Relaxed point defects in BaPt4As6 (C2/c)

Each is one defect in a periodic cell, named by the atoms that it adds and removes. Nearby atoms may have rearranged, and its site needn't be the most stable one. Unless it was free, the lattice is the bulk crystal's, which may come from another functional.

One Ba vacancy (As48Ba7Pt32, charge -2), loosely relaxed in r2SCAN:
87
Lattice="-8.7552 -8.3819 -0.0003 8.7552 -8.3819 0.0003 -0.1509 -8.3819 12.067" pbc="T T T"
Pt -4.36 -12.576 0.004
Pt -4.388 -8.375 0.004
Pt 4.396 -8.382 0.006
Pt 0.004 -4.189 0.006
Pt -0.003 -16.745 0.062
As -2.168 -13.66 0.698
As -1.16 -10.445 0.664
As 2.195 -9.459 0.67
As -6.597 -9.427 0.686
As -5.566 -6.255 0.681
As 3.234 -6.259 0.661
As -2.193 -5.266 0.671
As -1.144 -2.049 0.676
As 0.958 -12.423 2.309
As -3.441 -8.207 2.327
As 5.433 -8.19 2.314
As 0.977 -3.996 2.315
Pt -2.434 -14.356 3.026
Pt 2.355 -14.357 3.004
Ba -4.417 -11.721 3.019
Ba 4.338 -11.723 3.012
Pt -6.978 -10.077 3.011
Pt -1.906 -10.122 3.021
Pt 1.829 -10.123 3.011
Pt 6.896 -10.08 3.019
Ba -0.038 -7.51 3.016
Pt -2.555 -5.927 3.018
Pt 2.479 -5.926 3.011
As -1.036 -12.423 3.723
As -5.511 -8.191 3.718
As 3.363 -8.207 3.704
As -1.055 -3.997 3.716
As -2.237 -17.809 5.344
As -3.269 -14.636 5.348
As 2.088 -13.66 5.331
As 1.064 -18.814 5.355
As 5.443 -14.639 5.368
As -6.641 -13.648 5.359
As 1.079 -10.446 5.367
As -2.276 -9.458 5.362
Pt -4.446 -16.756 6.026
Pt 4.28 -16.76 6.028
Pt -0.075 -16.744 5.965
Pt -4.455 -12.582 6.033
Pt -0.077 -12.568 6.038
Pt 4.28 -12.578 6.03
Pt -0.088 -8.387 6.042
Pt -0.083 -4.192 6.024
As 2.085 -15.692 6.687
As -1.23 -14.706 6.681
As -2.275 -11.506 6.701
As 6.473 -11.488 6.685
As -5.633 -10.512 6.676
As 3.134 -10.504 6.683
As 2.102 -7.316 6.696
As -1.254 -6.318 6.687
As 0.888 -21.133 8.335
As -3.482 -16.937 8.337
As 5.269 -16.948 8.338
As 0.9 -12.749 8.34
Pt -2.631 -19.222 9.046
Pt 2.404 -19.231 9.044
Ba -0.109 -17.639 8.971
Pt -7.015 -15.031 9.049
Pt -1.969 -15.033 9.049
Pt 1.754 -15.037 9.049
Pt 6.773 -15.038 9.05
Ba -4.492 -13.466 9.049
Ba 4.264 -13.453 9.051
Pt -2.631 -10.849 9.053
Pt 2.406 -10.841 9.051
Ba -0.118 -9.257 9.125
As -1.13 -21.133 9.758
As -5.504 -16.936 9.76
As 3.256 -16.947 9.762
As -1.118 -12.753 9.763
As 0.998 -23.086 11.417
As 2.045 -19.887 11.396
As -3.365 -18.886 11.412
As 5.403 -18.895 11.421
As -2.333 -15.698 11.403
As 6.439 -15.693 11.412
As 1.022 -14.699 11.411
As 2.053 -11.487 11.412
Pt -0.154 -20.948 12.061
Pt -0.142 -16.768 12.055
Pt -4.53 -12.583 12.063

One Pt vacancy (As48Ba8Pt31, charge -2), loosely relaxed in r2SCAN:
87
Lattice="-8.7552 -8.3819 -0.0003 8.7552 -8.3819 0.0003 -0.1509 -8.3819 12.067" pbc="T T T"
Pt 4.33 -8.37 -0.001
Pt -0.006 -4.187 -0.001
As -5.551 -6.266 0.637
As -2.219 -13.631 0.664
As -1.157 -10.447 0.666
As -6.471 -9.504 0.691
As 2.165 -9.461 0.672
As 3.192 -6.249 0.663
As -2.196 -5.255 0.662
As -1.169 -2.052 0.699
Ba -0.025 -15.947 2.053
As 0.967 -12.41 2.31
As -3.409 -8.205 2.315
As 5.328 -8.205 2.313
As 0.965 -4.006 2.31
Pt -2.52 -14.334 3.026
Pt 2.434 -14.334 3.015
Ba -4.404 -11.726 3.014
Ba 4.325 -11.712 3.006
Pt -6.903 -10.129 3.035
Pt -1.904 -10.121 3.025
Pt 1.813 -10.12 3.025
Pt 6.83 -10.11 3.031
Pt -2.553 -5.914 3.014
Pt 2.458 -5.922 3.019
Ba -0.051 -7.518 3.073
As -1.043 -12.421 3.726
As -5.45 -8.208 3.723
As 3.315 -8.205 3.731
As -1.055 -4.004 3.725
As 1.07 -18.816 5.369
As -2.247 -17.813 5.357
As -3.286 -14.638 5.375
As 5.469 -14.637 5.377
As -6.638 -13.653 5.374
As 2.109 -13.649 5.352
As 1.074 -10.443 5.393
As -2.255 -9.454 5.378
Pt -0.072 -16.743 5.962
Pt -4.45 -12.573 6.038
Pt -0.077 -12.573 6.03
Pt 4.298 -12.571 6.024
Pt -4.455 -8.381 6.031
Pt 4.3 -8.38 6.032
Pt -0.077 -4.192 6.031
Pt -0.082 -8.399 6.095
As 2.1 -15.69 6.686
As -1.229 -14.702 6.671
As -2.261 -11.495 6.711
As 6.486 -11.491 6.689
As -5.622 -10.508 6.685
As 3.133 -10.507 6.686
As 2.093 -7.332 6.707
As -1.225 -6.329 6.695
As 0.901 -21.14 8.337
As -3.47 -16.94 8.332
As 5.295 -16.937 8.339
As 0.889 -12.722 8.335
Pt -2.61 -19.222 9.043
Pt 2.399 -19.23 9.047
Ba -0.103 -17.625 8.986
Pt -6.983 -15.032 9.032
Pt -1.968 -15.025 9.038
Pt 1.75 -15.021 9.039
Pt 6.748 -15.017 9.028
Ba 4.25 -13.418 9.049
Pt -2.586 -10.81 9.047
Pt 2.367 -10.81 9.035
Ba -4.479 -13.432 9.057
As -5.482 -16.939 9.75
As 3.254 -16.939 9.748
As -1.12 -21.14 9.752
As -1.121 -12.736 9.751
Ba -0.128 -9.197 10.009
As 1.014 -23.093 11.364
As 2.043 -19.89 11.4
As -3.345 -18.897 11.399
As 5.397 -18.879 11.424
As -2.32 -15.685 11.391
As 6.317 -15.642 11.373
As 1.002 -14.698 11.398
As 2.066 -11.514 11.398
Pt -0.148 -20.956 12.062
Pt -4.484 -16.776 12.063
Pt -0.153 -16.764 12.064
Pt -4.53 -12.572 12.065
Pt 4.225 -12.572 12.066

One Pt vacancy (As48Ba8Pt31, charge -4), relaxed in r2SCAN:
87
Lattice="-8.7552 -8.3819 -0.0003 8.7552 -8.3819 0.0003 -0.1509 -8.3819 12.067" pbc="T T T"
Pt -0.019 -8.423 0.018
Pt 4.324 -4.199 0.018
As -2.186 -13.53 0.634
As 3.2 -6.271 0.642
As -5.568 -6.223 0.6
As -1.088 -10.567 0.718
As 2.194 -9.51 0.656
As -6.585 -9.409 0.654
As -2.173 -5.288 0.666
As -1.144 -2.04 0.656
As 0.963 -12.333 2.174
As -3.418 -8.197 2.302
As 5.364 -8.183 2.293
As 0.973 -4.009 2.295
Ba -0.039 -15.807 2.983
Pt -2.584 -14.276 2.996
Pt 2.485 -14.243 2.998
Ba -4.412 -11.66 3.011
Ba 4.349 -11.686 2.975
Pt -6.948 -10.096 3.004
Pt -1.917 -10.077 3.028
Pt 1.837 -10.11 3.032
Pt 6.867 -10.105 3.015
Ba -0.024 -7.507 3.001
Pt -2.551 -5.927 3.017
Pt 2.49 -5.913 3.008
As -1.025 -12.369 3.691
As -5.446 -8.192 3.711
As 3.343 -8.199 3.72
As -1.043 -4.016 3.711
As 2.112 -13.621 5.341
As 1.08 -18.826 5.368
As -2.253 -17.847 5.374
As -3.287 -14.635 5.374
As 5.453 -14.638 5.375
As -6.63 -13.642 5.357
As 1.082 -10.447 5.374
As -2.273 -9.442 5.377
Pt -4.44 -16.762 6.03
Pt -0.078 -16.762 6.03
Pt 4.286 -16.761 6.033
Pt -4.455 -12.572 6.03
Pt -0.083 -12.565 6.043
Pt 4.3 -12.573 6.032
Pt -0.077 -8.381 6.03
Pt -0.069 -4.197 6.019
As 2.098 -15.679 6.687
As -1.234 -14.699 6.693
As -2.279 -11.503 6.701
As 6.489 -11.525 6.718
As -5.621 -10.509 6.685
As 3.149 -10.505 6.683
As 2.118 -7.319 6.684
As -1.236 -6.315 6.685
As 5.259 -16.944 8.343
As 0.892 -12.745 8.35
As 0.873 -21.158 8.37
As -3.462 -16.953 8.351
Pt -6.991 -15.068 9.034
Pt 1.738 -15.038 9.047
Pt 6.769 -15.036 9.03
Pt 2.4 -10.835 9.041
Pt -2.633 -19.282 9.062
Pt 2.431 -19.25 9.064
Ba -0.112 -17.717 9.078
Pt -1.96 -15.049 9.056
Ba -4.495 -13.485 9.051
Ba 4.257 -13.458 9.089
Pt -2.642 -10.849 9.05
Ba -0.128 -9.256 9.058
As 3.239 -16.962 9.77
As -5.489 -16.946 9.759
As -1.126 -12.753 9.763
As -1.114 -21.194 9.889
As 0.935 -22.959 11.344
As 2.031 -19.994 11.427
As 5.403 -18.872 11.416
As -2.325 -15.734 11.407
As 6.406 -15.632 11.406
As 0.99 -14.723 11.405
As 2.019 -11.473 11.392
As -3.339 -18.92 11.459
Pt -0.135 -25.104 12.041
Pt -4.478 -12.56 12.044
Pt -4.53 -16.763 12.064
Pt 4.226 -16.764 12.065
Pt -0.152 -12.571 12.062

One Pt vacancy (As48Ba8Pt31, charge -1, atomic moments summing to 0.7 μB), loosely relaxed in r2SCAN:
87
Lattice="-8.7552 -8.3819 -0.0003 8.7552 -8.3819 0.0003 -0.1509 -8.3819 12.067" pbc="T T T"
Pt 0.001 -12.581 0.002
Pt 4.376 -12.572 -0.001
Pt 4.333 -8.378 0.005
As -5.545 -6.264 0.645
As -2.218 -13.629 0.666
As -1.157 -10.445 0.666
As -6.478 -9.494 0.679
As 2.16 -9.46 0.677
As 3.193 -6.252 0.659
As -2.196 -5.253 0.661
As -1.172 -2.051 0.694
Ba -0.023 -15.926 2.119
As 0.967 -12.404 2.317
As -3.409 -8.203 2.313
As 5.329 -8.201 2.319
As 0.965 -4.002 2.306
Pt -2.53 -14.323 3.028
Pt 2.445 -14.323 3.019
Ba -4.411 -11.706 3.021
Ba 4.332 -11.699 3.009
Pt -6.922 -10.114 3.024
Pt -1.901 -10.119 3.024
Pt 1.813 -10.117 3.031
Pt 6.845 -10.095 3.032
Pt -2.551 -5.912 3.014
Pt 2.463 -5.917 3.017
Ba -0.049 -7.512 3.08
As -1.046 -12.416 3.731
As -5.451 -8.202 3.724
As 3.315 -8.204 3.734
As -1.054 -4 3.725
As 1.074 -18.817 5.365
As -2.245 -17.814 5.361
As -3.286 -14.638 5.377
As 5.467 -14.636 5.375
As -6.636 -13.649 5.372
As 2.11 -13.647 5.355
As 1.069 -10.44 5.396
As -2.253 -9.453 5.379
Pt -0.068 -16.74 5.947
Pt -4.449 -12.573 6.036
Pt -0.077 -12.574 6.03
Pt 4.297 -12.573 6.027
Pt -4.455 -8.381 6.03
Pt 4.301 -8.381 6.032
Pt -0.077 -4.192 6.03
Pt -0.085 -8.4 6.11
As 2.099 -15.691 6.685
As -1.224 -14.705 6.669
As -2.261 -11.498 6.707
As 6.484 -11.495 6.69
As -5.619 -10.509 6.686
As 3.133 -10.507 6.684
As 2.091 -7.331 6.703
As -1.23 -6.327 6.7
As 0.9 -21.143 8.335
As -3.47 -16.943 8.33
As 5.294 -16.944 8.338
As 0.891 -12.726 8.329
Pt -2.613 -19.227 9.046
Pt 2.399 -19.231 9.047
Ba -0.104 -17.631 8.979
Pt -7 -15.048 9.032
Pt -1.97 -15.03 9.033
Pt 1.747 -15.023 9.04
Pt 6.766 -15.034 9.039
Ba 4.257 -13.437 9.043
Pt -2.597 -10.821 9.043
Pt 2.378 -10.822 9.033
Ba -4.486 -13.445 9.055
As -5.484 -16.942 9.745
As -1.122 -12.743 9.744
As -1.119 -21.146 9.754
As 3.253 -16.94 9.751
Ba -0.13 -9.218 9.944
As 1.018 -23.093 11.37
As 2.043 -19.892 11.401
As -3.346 -18.893 11.402
As 5.392 -18.881 11.417
As -2.316 -15.685 11.387
As 6.323 -15.652 11.385
As 1.001 -14.699 11.398
As 2.065 -11.516 11.396
Pt -4.488 -16.769 12.059
Pt -0.153 -16.764 12.063
Pt -0.155 -12.562 12.058
Pt 4.226 -12.572 12.066

One Pt vacancy (As48Ba8Pt31, charge -3, atomic moments summing to 0.7 μB), relaxed in r2SCAN:
87
Lattice="-8.7552 -8.3819 -0.0003 8.7552 -8.3819 0.0003 -0.1509 -8.3819 12.067" pbc="T T T"
Pt -0.006 -8.444 0.013
Pt 4.32 -4.196 0.014
As -5.545 -6.222 0.624
As -1.139 -2.032 0.645
As -2.194 -13.521 0.66
As -1.129 -10.572 0.695
As 2.192 -9.526 0.651
As -6.586 -9.408 0.652
As 3.197 -6.272 0.653
As -2.168 -5.288 0.669
As 0.973 -12.343 2.211
As -3.411 -8.204 2.302
As 5.365 -8.177 2.293
As 0.973 -4.007 2.298
Ba -0.032 -15.807 2.993
Pt -2.576 -14.275 3.007
Pt 2.494 -14.247 3.014
Ba -4.416 -11.66 3.016
Ba 4.352 -11.674 2.979
Pt -6.951 -10.095 3.002
Pt -1.903 -10.094 3.02
Pt 1.835 -10.106 3.037
Pt 6.875 -10.092 3.01
Ba -0.026 -7.505 3.002
Pt -2.555 -5.925 3.017
Pt 2.487 -5.911 3.015
As -1.019 -12.377 3.705
As -5.44 -8.197 3.711
As 3.342 -8.194 3.721
As -1.047 -4.012 3.71
As 1.081 -18.826 5.363
As -2.255 -17.84 5.369
As -3.288 -14.634 5.38
As 5.453 -14.638 5.376
As -6.63 -13.639 5.362
As 2.118 -13.625 5.356
As 1.083 -10.448 5.381
As -2.263 -9.445 5.371
Pt -4.444 -16.761 6.032
Pt -0.075 -16.762 6.03
Pt 4.292 -16.767 6.028
Pt -4.453 -12.571 6.029
Pt -0.082 -12.569 6.044
Pt 4.303 -12.57 6.029
Pt -0.075 -8.38 6.03
Pt -0.07 -4.194 6.015
As 2.104 -15.686 6.692
As -1.234 -14.701 6.698
As -2.276 -11.504 6.699
As 6.487 -11.518 6.707
As -5.62 -10.51 6.682
As 3.149 -10.506 6.687
As 2.112 -7.316 6.69
As -1.236 -6.315 6.681
As -3.467 -16.946 8.349
As 5.26 -16.949 8.34
As 0.865 -21.15 8.355
As 0.893 -12.751 8.35
Pt -2.65 -19.279 9.048
Pt -7.007 -15.053 9.04
Pt 6.766 -15.036 9.025
Ba -4.494 -13.484 9.042
Pt -2.643 -10.852 9.046
Pt 2.399 -10.838 9.044
Pt 2.42 -19.252 9.054
Ba -0.123 -17.718 9.066
Pt 1.727 -15.053 9.051
Pt -1.959 -15.047 9.059
Ba 4.249 -13.47 9.08
Ba -0.129 -9.258 9.059
As 3.237 -16.968 9.767
As -5.497 -16.941 9.757
As -1.126 -12.753 9.763
As -1.127 -21.181 9.851
As 0.977 -22.953 11.366
As 2.042 -20.004 11.402
As -3.364 -18.92 11.439
As 5.405 -18.871 11.41
As -2.318 -15.737 11.408
As 6.414 -15.618 11.41
As 0.988 -14.729 11.415
As 2.015 -11.475 11.392
Pt -0.143 -25.083 12.047
Pt -4.472 -12.566 12.045
Pt -4.529 -16.76 12.062
Pt 4.226 -16.761 12.063
Pt -0.152 -12.572 12.064

One As vacancy (As47Ba8Pt32, charge +1), relaxed in r2SCAN:
87
Lattice="-8.7552 -8.3819 -0.0003 8.7552 -8.3819 0.0003 -0.1509 -8.3819 12.067" pbc="T T T"
Pt -4.369 -12.578 0.002
Pt -0.01 -12.576 0.017
Pt 4.384 -12.563 0.006
Pt 0.002 -8.393 0.041
Pt 4.387 -8.378 0.002
Pt -4.37 -8.347 0.005
As -2.162 -5.23 0.625
As -1.144 -2.072 0.628
As -2.2 -13.648 0.675
As -1.171 -10.447 0.662
As -6.56 -9.447 0.674
As 2.19 -9.448 0.677
As -5.536 -6.227 0.704
As 3.221 -6.249 0.659
As 0.994 -12.368 2.331
As -3.415 -8.171 2.312
As 5.358 -8.196 2.305
As 0.969 -3.988 2.293
Ba -0.036 -15.877 3.007
Pt -2.549 -14.293 3.036
Ba -4.431 -11.682 3.005
Ba 4.343 -11.686 3.033
Pt -6.936 -10.1 3.023
Pt -1.917 -10.084 3.013
Pt 1.832 -10.089 3.027
Pt 6.861 -10.106 3
Ba -0.04 -7.479 3.042
Pt -2.55 -5.894 2.995
Pt 2.477 -5.908 3.012
Pt 2.466 -14.285 3.075
As -1.068 -12.335 3.684
As -5.44 -8.183 3.739
As 3.337 -8.18 3.721
As -1.049 -4.001 3.715
As 1.067 -18.828 5.375
As -2.266 -17.832 5.357
As -3.289 -14.63 5.391
As 5.443 -14.622 5.36
As -6.656 -13.643 5.363
As 1.064 -10.431 5.377
As -2.29 -9.427 5.362
As 2.067 -13.625 5.466
Pt -0.094 -16.774 6.027
Pt 4.282 -16.75 6.04
Pt -4.481 -12.58 6.017
Pt 8.664 -12.57 6.035
Pt -0.148 -12.54 5.983
Pt -0.107 -8.38 6.046
Pt 4.3 -8.372 6.022
Pt 4.282 -12.574 6.054
As 2.056 -15.729 6.736
As -1.217 -14.689 6.69
As -2.324 -11.511 6.651
As 6.454 -11.506 6.7
As -5.628 -10.514 6.679
As 3.133 -10.494 6.698
As 2.078 -7.316 6.695
As -1.259 -6.31 6.693
As 0.889 -21.144 8.344
As -3.473 -16.928 8.333
As 5.293 -16.937 8.33
Pt 2.409 -19.25 9.042
Pt -1.885 -15.063 9.028
Ba 4.146 -13.556 9.031
Pt -2.654 -10.873 8.999
Ba -0.074 -9.431 9.049
Pt -2.708 -19.261 9.06
Ba -0.163 -17.773 9.07
Pt 1.645 -15.236 9.128
Pt -7.042 -15.049 9.057
Pt 6.788 -15.05 9.055
Ba -4.44 -13.476 9.071
Pt 2.614 -10.708 9.083
As -0.833 -12.806 9.518
As -1.158 -21.154 9.77
As 3.29 -16.99 9.766
As -5.473 -16.844 9.787
As 1.017 -23.075 11.431
As 2.048 -19.888 11.413
As -3.38 -18.887 11.427
As 5.415 -18.911 11.365
As -2.291 -15.682 11.394
As 6.44 -15.705 11.406
As 0.999 -14.727 11.442
As 2.097 -11.479 11.372
Pt -0.121 -12.558 12.014
Pt -8.892 -16.766 12.059

One As vacancy (As47Ba8Pt32, charge -1), relaxed in r2SCAN:
87
Lattice="-8.7552 -8.3819 -0.0003 8.7552 -8.3819 0.0003 -0.1509 -8.3819 12.067" pbc="T T T"
Pt -4.338 -12.568 0.015
Pt 0.007 -12.555 0.009
Pt 4.393 -12.56 0.027
Pt 4.405 -8.379 0.008
Pt 0.019 -8.385 0.051
As -2.122 -5.217 0.573
As -1.132 -2.06 0.603
As -2.169 -13.644 0.673
As -1.158 -10.434 0.665
As -6.539 -9.436 0.652
As 2.203 -9.449 0.692
As -5.535 -6.223 0.696
As 3.259 -6.248 0.659
As 0.964 -12.369 2.343
As -3.397 -8.158 2.302
As 5.351 -8.194 2.311
As 1.005 -3.969 2.302
Ba -0.038 -15.871 2.955
Pt -2.556 -14.288 3.026
Ba -4.413 -11.673 3.018
Ba 4.34 -11.686 3.018
Pt -6.915 -10.081 3.011
Pt -1.912 -10.082 3.023
Pt 6.861 -10.097 2.986
Pt -2.519 -5.883 2.96
Pt 2.481 -5.908 3.004
Pt 2.447 -14.267 3.074
Pt 1.818 -10.101 3.05
Ba -0.036 -7.492 3.074
As -1.075 -12.355 3.737
As -5.426 -8.159 3.729
As 3.328 -8.196 3.723
As -1.038 -3.984 3.689
As -2.277 -17.833 5.342
As 5.464 -14.607 5.337
As 1.089 -18.819 5.369
As -3.337 -14.632 5.368
As -6.657 -13.647 5.359
As 1.06 -10.451 5.438
As -2.286 -9.442 5.382
As 2.05 -13.601 5.46
Pt -0.079 -20.941 6.022
Pt -0.089 -16.77 5.973
Pt 4.281 -16.709 6.033
Pt -4.489 -12.571 6.018
Pt 4.29 -12.563 6.01
Pt 4.277 -8.381 6.024
Pt -0.169 -12.55 6.083
Pt -0.097 -8.381 6.078
As -1.247 -14.722 6.605
As 2.034 -15.686 6.744
As -2.367 -11.5 6.738
As 6.457 -11.501 6.684
As -5.607 -10.486 6.68
As 3.153 -10.516 6.71
As 2.075 -7.313 6.709
As -1.243 -6.297 6.683
As 0.919 -21.114 8.338
As -3.509 -16.929 8.332
As 5.285 -16.818 8.315
Pt -1.821 -15.162 8.933
Pt 2.494 -19.246 9.047
Ba -0.111 -17.805 9.048
Pt 6.832 -15.019 9.049
Ba 4.131 -13.56 8.984
As -0.098 -13.292 9.002
Pt -2.92 -10.741 8.994
Ba -0.113 -9.693 9.05
Pt -2.715 -19.245 9.054
Pt -7.057 -15.019 9.05
Ba -4.348 -13.561 9.122
Pt 2.695 -10.74 9.112
Pt 1.6 -15.159 9.152
As -1.141 -21.114 9.761
As 3.285 -16.929 9.766
As -5.508 -16.817 9.786
As -2.253 -15.678 11.349
As 1.021 -23.057 11.416
As 2.076 -19.881 11.418
As -3.369 -18.866 11.42
As 5.381 -18.895 11.396
As 6.458 -15.693 11.391
As 2.144 -11.497 11.37
As 1.019 -14.713 11.484
Pt -0.055 -12.539 12.031
Pt -0.124 -8.375 12.024
Pt -4.501 -16.706 12.066

One interstitial Ba atom (As48Ba9Pt32, charge +2), loosely relaxed in r2SCAN:
89
Lattice="-8.7552 -8.3819 -0.0003 8.7552 -8.3819 0.0003 -0.1509 -8.3819 12.067" pbc="T T T"
Pt -0.029 -12.602 0.02
Pt 4.345 -4.199 0.004
Pt -0.034 -16.771 0.097
As -1.164 -10.465 0.59
As 2.137 -9.501 0.579
As -5.555 -6.274 0.635
As 3.196 -6.271 0.608
As -2.297 -5.218 0.556
As -2.243 -13.637 0.687
As -6.584 -9.446 0.658
As -1.217 -2.081 0.66
Ba -0.013 -6.973 1.572
As 0.957 -12.369 2.3
As -3.345 -8.162 2.281
As 5.282 -8.19 2.299
As 0.978 -3.929 2.285
Ba -0.058 -15.78 3.001
Pt -2.63 -14.279 3.015
Pt 2.517 -14.28 2.985
Ba -4.351 -11.571 3.021
Ba 4.237 -11.571 2.978
Pt -6.927 -10.08 2.996
Pt 6.808 -10.082 3.002
Pt -1.754 -9.98 3.006
Pt 1.639 -9.974 2.993
Pt -2.602 -5.861 2.979
Pt 2.496 -5.861 3.019
As -1.064 -12.372 3.703
As -5.394 -8.193 3.699
As 3.236 -8.163 3.721
As -1.088 -3.926 3.714
Ba -0.097 -6.968 4.423
As 1.107 -18.844 5.34
As -2.284 -17.829 5.341
As 2.132 -13.637 5.314
As -3.312 -14.657 5.364
As 5.447 -14.651 5.39
As -6.571 -13.6 5.441
As 1.055 -10.466 5.408
As -2.244 -9.501 5.421
Pt -0.079 -16.773 5.906
Pt -0.081 -12.601 5.986
Pt 4.298 -12.578 5.994
Pt -4.443 -8.409 6.012
Pt 4.277 -8.399 6.031
Pt -0.088 -20.942 6.077
Pt -4.435 -12.591 6.052
Pt -0.104 -8.607 6.497
As 2.106 -15.722 6.567
As -1.226 -14.729 6.61
As -2.277 -11.563 6.685
As 6.456 -11.503 6.698
As -5.605 -10.522 6.697
As 3.141 -10.532 6.664
As 2.144 -7.351 6.839
As -1.354 -6.286 6.963
As -3.498 -16.975 8.32
As 0.904 -12.762 8.262
As 0.874 -21.176 8.39
As 5.259 -16.975 8.356
Ba -0.108 -17.763 8.705
Pt -1.987 -15.065 8.944
Pt 1.798 -15.053 8.87
Pt 2.398 -19.269 9.048
Ba -4.511 -13.497 9.035
Ba 4.249 -13.425 9.032
Pt -2.659 -10.886 9.018
Pt 2.399 -10.864 9.012
Pt -2.657 -19.246 9.058
Pt -7.034 -15.066 9.123
Pt 6.7 -15.055 9.194
Ba -0.154 -9.382 9.373
As -5.52 -16.973 9.75
As 3.232 -16.977 9.711
As -1.139 -12.794 9.677
As -1.165 -21.147 9.809
As 1.094 -14.667 11.1
As -2.407 -15.734 11.228
As 2.014 -19.944 11.381
As -3.403 -18.915 11.406
As 5.345 -18.905 11.37
As 2.037 -11.503 11.372
As 0.963 -23.111 11.458
As 6.388 -15.72 11.498
Pt -0.157 -16.98 11.584
Pt 4.171 -20.971 12.017
Pt -4.539 -16.78 12.039
Pt -0.175 -12.561 11.99
Pt 4.183 -16.791 12.053

One interstitial Pt atom (As48Ba8Pt33, charge +2), relaxed in r2SCAN:
89
Lattice="-8.7552 -8.3819 -0.0003 8.7552 -8.3819 0.0003 -0.1509 -8.3819 12.067" pbc="T T T"
Pt 0.116 -8.378 0.012
Pt 4.373 -8.377 -0.001
As -1.068 -10.427 0.633
As -2.181 -5.265 0.636
As -1.232 -2.092 0.636
As -2.218 -13.604 0.665
As -6.917 -9.562 0.653
As 2.23 -9.471 0.693
As 3.276 -6.213 0.665
As -5.697 -6.144 0.686
Pt -5.484 -8.22 1.966
As -3.096 -8.147 2.118
As 0.917 -12.355 2.331
As 5.342 -8.195 2.303
As 0.96 -4.043 2.311
Ba -0.17 -15.807 2.956
Pt -2.638 -14.243 3.015
Ba 4.346 -11.683 3.003
Ba -4.449 -11.511 3.033
Pt -1.818 -10.097 2.988
Pt 1.824 -10.107 3.028
Pt 6.868 -10.106 3.004
Pt -2.508 -5.901 2.987
Pt 2.546 -5.881 3.013
Pt 2.375 -14.225 3.074
Pt -7.161 -10.15 3.114
Ba 0.043 -7.456 3.077
As -1.093 -12.383 3.749
As 3.344 -8.206 3.725
As -1.049 -4.011 3.734
As 2.885 -16.589 4.212
As -2.242 -17.834 5.346
As 5.48 -14.653 5.351
As -3.312 -14.63 5.366
As -6.615 -13.648 5.371
As 2.112 -13.595 5.424
As 1.091 -10.441 5.381
As -2.242 -9.44 5.351
As 1.037 -18.864 5.485
Pt -0.087 -16.763 6.046
Pt -4.452 -12.569 6.034
Pt -0.086 -12.557 6.039
Pt 4.315 -12.582 6.014
Pt -0.067 -8.387 6.04
Pt 4.318 -8.389 6.015
Pt -0.072 -4.225 6.042
Pt 4.317 -16.778 6.116
As -1.237 -14.684 6.641
As -2.276 -11.492 6.696
As 6.495 -11.525 6.65
As -5.605 -10.531 6.74
As 3.161 -10.515 6.673
As 2.125 -7.326 6.694
As -1.236 -6.339 6.69
As 2.069 -15.654 6.781
As 0.923 -21.168 8.337
As -3.436 -16.962 8.288
As 0.9 -12.751 8.343
As 5.291 -16.953 8.378
Pt -2.575 -19.256 8.983
Ba -0.082 -17.662 9.045
Pt -6.996 -15.068 9.044
Pt -1.915 -15.031 8.988
Pt 6.778 -15.036 9.047
Ba -4.469 -13.514 9.026
Ba 4.275 -13.458 9.023
Pt 2.421 -10.856 9.021
Ba -0.108 -9.294 9.01
Pt 2.42 -19.256 9.072
Pt 1.745 -15.026 9.102
Pt -2.646 -10.859 9.051
As -1.103 -21.153 9.73
As -5.451 -16.989 9.725
As -1.121 -12.749 9.741
As 3.249 -16.951 9.775
As -3.217 -18.915 11.304
As -2.118 -15.676 11.324
As 0.926 -23.114 11.356
As 2.037 -19.893 11.407
As 5.344 -18.905 11.387
As 6.351 -15.648 11.381
As 1.065 -14.669 11.449
As 2.061 -11.532 11.356
Pt -4.197 -16.777 11.837
Pt 8.459 -16.763 12
Pt -4.537 -12.6 12.044
Pt -0.157 -20.968 12.055
Pt -4.503 -20.881 12.064
Pt -0.15 -12.575 12.052
